Relaxed structures: NiAl(110) on HfO2(111) (baddeleyite structure)

The metal film is strained to fit the substrate, and the learned potential PET-MAD placed it. DFT then relaxed the substrate's upper half and the film's two nearest planes, with the rest of the film rigid.

The substrate's slab alone (36 Hf and 72 O atoms), relaxed in r2SCAN+rVV10:
108
Lattice="7.2666 0 0 -2.037 20.1058 0 0 0 26.8534" pbc="T T F"
O 3.306 3.54 5.5
O 0.205 10.242 5.5
O 4.37 16.944 5.5
O 6.205 2.864 5.762
O 1.013 5.406 5.832
O 3.104 9.566 5.762
O 5.178 12.107 5.832
O 0.003 16.268 5.762
O 2.077 18.809 5.832
O 4.812 6.222 6.024
O 1.711 12.924 6.024
O -1.39 19.626 6.024
Hf 2.962 5.239 6.432
Hf -0.14 11.941 6.432
Hf 4.026 18.643 6.432
Hf 6.527 4.831 6.506
Hf 3.426 11.533 6.506
Hf 0.325 18.235 6.506
Hf 4.325 2.302 6.684
Hf 1.223 9.004 6.684
Hf 5.389 15.706 6.684
Hf 0.366 1.568 6.77
Hf 4.532 8.27 6.77
Hf 1.431 14.972 6.77
O 5.73 0.674 7.08
O 2.629 7.376 7.08
O -0.473 14.078 7.08
O 2.417 1.566 7.152
O -0.684 8.268 7.152
O 3.481 14.97 7.152
O 4.611 4.088 7.614
O 1.51 10.79 7.614
O -1.591 17.492 7.614
O 0.294 3.426 7.744
O 4.459 10.128 7.744
O 1.358 16.83 7.744
O -0.493 5.786 8.302
O 3.672 12.488 8.302
O 0.571 19.19 8.302
O 2.439 5.121 8.471
O -0.662 11.823 8.471
O 3.503 18.525 8.471
O 0.431 0.906 8.705
O 4.596 7.608 8.705
O 1.495 14.309 8.705
O 4.34 1.839 8.887
O 1.239 8.54 8.887
O 5.405 15.242 8.887
Hf 5.83 0.379 9.336
Hf 2.438 0.87 9.251
Hf 2.729 7.081 9.336
Hf -0.664 7.572 9.251
Hf -0.372 13.783 9.336
Hf 3.502 14.274 9.251
Hf 0.58 4.411 9.484
Hf 4.746 11.113 9.484
Hf 1.645 17.815 9.484
Hf 3.976 3.911 9.625
Hf 0.875 10.613 9.625
Hf 5.04 17.315 9.625
O 2.12 2.937 9.939
O 6.285 9.639 9.939
O 3.184 16.341 9.939
O 5.99 3.876 10.133
O 2.889 10.578 10.133
O -0.212 17.28 10.133
O 0.872 6.367 10.354
O 5.037 13.069 10.354
O 1.936 19.771 10.354
O 3.803 5.709 10.532
O 0.702 12.411 10.532
O 4.868 19.113 10.532
O 6.12 1.36 11.09
O 3.019 8.062 11.09
O -0.082 14.764 11.09
O 1.801 0.697 11.213
O 5.966 7.399 11.213
O 2.865 14.101 11.213
O 4.008 3.23 11.7
O 0.701 4.105 11.739
O 0.907 9.932 11.7
O 4.866 10.807 11.739
O 5.072 16.634 11.7
O 1.765 17.509 11.739
Hf 2.099 2.476 12.145
Hf 6.066 3.216 12.067
Hf 6.264 9.178 12.145
Hf 2.965 9.918 12.067
Hf 3.163 15.88 12.145
Hf -0.136 16.62 12.067
Hf 4.056 6.659 12.323
Hf 0.955 13.361 12.323
Hf 5.12 20.063 12.323
Hf 0.361 6.244 12.393
Hf 4.526 12.946 12.393
Hf 1.425 19.648 12.393
O 5.784 5.262 12.806
O 2.682 11.964 12.806
O -0.419 18.666 12.806
O 2.307 6.079 13.001
O -0.794 12.781 13.001
O 3.371 19.483 13.001
O 0.22 1.923 13.073
O 4.385 8.625 13.073
O 1.284 15.326 13.073
O 3.118 1.24 13.326
O 0.017 7.942 13.326
O 4.182 14.644 13.326

The strained film alone (52 Al and 52 Ni atoms), relaxed in r2SCAN+rVV10:
104
Lattice="7.2666 0 0 -2.037 20.1058 0 0 0 26.8534" pbc="T T F"
Al 2.702 1.108 15.452
Al 0.309 2.655 15.452
Al 5.184 4.202 15.452
Al 2.791 5.748 15.452
Al 0.398 7.295 15.452
Al 5.272 8.841 15.452
Al 2.88 10.388 15.452
Al 0.487 11.935 15.452
Al 5.361 13.481 15.452
Al 2.969 15.028 15.452
Al 0.576 16.574 15.452
Al -1.816 18.121 15.452
Al 3.058 19.668 15.452
Ni 0.265 0.335 15.693
Ni 5.139 1.882 15.693
Ni 2.746 3.428 15.693
Ni 0.354 4.975 15.693
Ni 5.228 6.521 15.693
Ni 2.835 8.068 15.693
Ni 0.443 9.615 15.693
Ni 5.317 11.161 15.693
Ni 2.924 12.708 15.693
Ni 0.532 14.254 15.693
Ni 5.406 15.801 15.693
Ni 3.013 17.348 15.693
Ni 0.621 18.894 15.693
Ni 3.898 0.333 17.614
Al 6.335 1.107 17.596
Ni 1.505 1.88 17.614
Al 3.942 2.653 17.596
Ni 6.379 3.427 17.614
Al 1.549 4.2 17.596
Ni 3.987 4.973 17.614
Al 6.423 5.746 17.596
Ni 1.594 6.52 17.614
Al 4.031 7.293 17.596
Ni -0.799 8.066 17.614
Al 1.638 8.84 17.596
Ni 4.075 9.613 17.614
Al -0.754 10.386 17.596
Ni 1.683 11.16 17.614
Al 4.12 11.933 17.596
Ni -0.71 12.706 17.614
Al 1.727 13.479 17.596
Ni 4.164 14.253 17.614
Al -0.665 15.026 17.596
Ni 1.772 15.799 17.614
Al 4.209 16.573 17.596
Ni -0.621 17.346 17.614
Al 1.816 18.119 17.596
Ni 4.253 18.892 17.614
Al -0.576 19.666 17.596
Ni 0.264 0.332 19.62
Al 2.701 1.106 19.62
Ni 5.138 1.879 19.62
Al 0.308 2.652 19.62
Ni 2.745 3.425 19.62
Al 5.183 4.199 19.62
Ni 0.353 4.972 19.62
Al 2.79 5.745 19.62
Ni 5.227 6.519 19.62
Al 0.397 7.292 19.62
Ni 2.834 8.065 19.62
Al 5.271 8.839 19.62
Ni 0.442 9.612 19.62
Al 2.879 10.385 19.62
Ni 5.316 11.159 19.62
Al 0.486 11.932 19.62
Ni 2.923 12.705 19.62
Al 5.36 13.478 19.62
Ni 0.531 14.252 19.62
Al 2.968 15.025 19.62
Ni 5.405 15.798 19.62
Al 0.575 16.572 19.62
Ni 3.012 17.345 19.62
Al -1.817 18.118 19.62
Ni 0.62 18.892 19.62
Al 3.057 19.665 19.62
Ni 3.897 0.332 21.64
Al 6.334 1.106 21.64
Ni 1.505 1.879 21.64
Al 3.942 2.652 21.64
Ni 6.379 3.425 21.64
Al 1.549 4.199 21.64
Ni 3.986 4.972 21.64
Al 6.423 5.745 21.64
Ni 1.594 6.519 21.64
Al 4.031 7.292 21.64
Ni -0.799 8.065 21.64
Al 1.638 8.839 21.64
Ni 4.075 9.612 21.64
Al -0.754 10.385 21.64
Ni 1.683 11.159 21.64
Al 4.12 11.932 21.64
Ni -0.71 12.705 21.64
Al 1.727 13.478 21.64
Ni 4.164 14.252 21.64
Al -0.666 15.025 21.64
Ni 1.771 15.798 21.64
Al 4.208 16.572 21.64
Ni -0.621 17.345 21.64
Al 1.816 18.118 21.64
Ni 4.253 18.892 21.64
Al -0.577 19.665 21.64
